Relaxed structures: Hg0.0625Zn0.9375Te/MgSe0.75Te0.25 on Zn0.5625Cd0.4375Te(001)

Each layer is strained to the substrate's lattice, and an alloy is one quasirandom cell.

Bulk Hg0.0625Zn0.9375Te, strained in its (001) plane (Hg0.0625Zn0.9375Te), relaxed in r2SCAN+rVV10:
{"group": "Pmm2", "cell": {"a": 8.881, "b": 8.881, "c": 11.835}, "sites": [["Hg", "1b", 0, 0.5, 0.0627], ["Te", "2e", 0.2499, 0, 0.1876], ["Te", "2e", 0.2513, 0, 0.6854], ["Te", "2f", 0.25, 0.5, 0.6873], ["Te", "2f", 0.2617, 0.5, 0.1954], ["Te", "2g", 0, 0.2385, 0.9297], ["Te", "2g", 0, 0.2499, 0.4377], ["Te", "2h", 0.5, 0.2487, 0.4396], ["Te", "2h", 0.5, 0.2502, 0.9374], ["Zn", "1a", 0, 0, 0.0627], ["Zn", "1a", 0, 0, 0.5623], ["Zn", "1b", 0, 0.5, 0.5624], ["Zn", "1c", 0.5, 0, 0.0624], ["Zn", "1c", 0.5, 0, 0.5625], ["Zn", "1d", 0.5, 0.5, 0.0622], ["Zn", "1d", 0.5, 0.5, 0.5627], ["Zn", "4i", 0.2511, 0.2476, 0.3148], ["Zn", "4i", 0.2524, 0.2489, 0.8102]]}

A superlattice of the two layers (2 Hg, 24 Mg, 18 Se, 30 Te and 22 Zn atoms), relaxed in r2SCAN:
96
Lattice="8.8813 0 0 0 8.8813 0 0 0 35.02" pbc="T T T"
Zn 8.877 4.429 0.612
Hg 0.026 0.019 0.709
Zn 4.429 0.111 0.72
Zn 4.444 4.349 0.718
Te 2.196 4.42 2.153
Te 6.686 4.421 2.158
Te 2.321 0.025 2.29
Te 6.573 0.024 2.258
Zn 2.214 2.265 3.706
Zn 6.669 2.252 3.696
Zn 2.228 6.621 3.658
Zn 6.654 6.633 3.652
Te 4.442 6.649 5.138
Te -0.001 6.659 5.124
Te 4.444 2.233 5.157
Te 8.88 2.225 5.167
Zn 0 4.45 6.625
Zn 4.443 4.445 6.615
Zn 0.001 8.874 6.621
Zn 4.441 8.878 6.615
Te 2.235 4.444 8.079
Te 6.648 4.444 8.079
Te 2.223 8.878 8.1
Te 6.661 8.878 8.1
Zn 2.241 2.229 9.565
Zn 6.644 2.23 9.563
Zn 2.242 6.652 9.568
Zn 6.643 6.651 9.566
Te 0 2.323 10.989
Te 0 6.557 10.989
Te 4.444 2.221 11.072
Te 4.444 6.658 11.07
Zn 4.446 8.877 12.549
Zn 0.004 4.44 12.578
Zn 4.44 4.442 12.564
Hg 8.868 8.88 12.576
Te 2.23 4.444 14.061
Te 6.654 4.443 14.057
Te 2.333 8.876 14.118
Te 6.544 8.875 14.15
Zn 2.263 2.221 15.551
Zn 6.623 2.243 15.568
Zn 6.64 6.634 15.586
Zn 2.245 6.658 15.57
Te 0.01 2.193 16.964
Te 0.01 6.686 17.021
Te 4.433 2.217 17.083
Te 4.433 6.661 17.089
Mg 0.107 4.409 18.598
Mg 8.864 0.033 18.702
Mg 4.336 4.438 18.72
Mg 4.455 -0.001 18.775
Se 2.188 0.028 20.078
Se 2.178 4.411 20.124
Se 6.692 0.03 20.15
Te 6.705 4.408 20.161
Mg 2.098 6.676 21.407
Mg 2.202 2.201 21.514
Mg 6.79 6.774 21.603
Mg 6.678 2.106 21.712
Se 0.071 2.199 22.989
Se 4.372 2.201 22.955
Se 0.075 6.679 22.998
Te 4.376 6.675 22.96
Mg 0.139 0.006 24.376
Mg 4.315 4.324 24.438
Mg 0.123 4.431 24.35
Mg 4.308 0.112 24.464
Se 2.197 0.015 25.907
Te 6.686 0.015 25.887
Se 2.196 4.422 25.911
Te 6.682 4.427 25.89
Mg 2.199 2.201 27.288
Mg 2.216 6.678 27.262
Mg 6.669 2.22 27.542
Mg 6.664 6.663 27.515
Se 0.075 2.194 28.748
Se 4.358 2.18 28.731
Se 4.362 6.7 28.729
Se 0.079 6.691 28.753
Mg 0.143 4.429 30.037
Mg 4.288 4.441 30.005
Mg 0.047 0.019 30.145
Mg 4.392 8.88 30.162
Te 6.643 4.416 31.433
Se 6.674 0.029 31.473
Se 2.23 4.417 31.526
Se 2.207 0.025 31.573
Mg 2.131 6.646 32.845
Mg 6.764 6.759 32.895
Mg 6.645 2.129 33.003
Mg 2.236 2.236 32.952
Se 0.011 2.342 34.269
Se 0.017 6.547 34.297
Se 4.431 2.214 34.385
Te 4.434 6.683 34.394
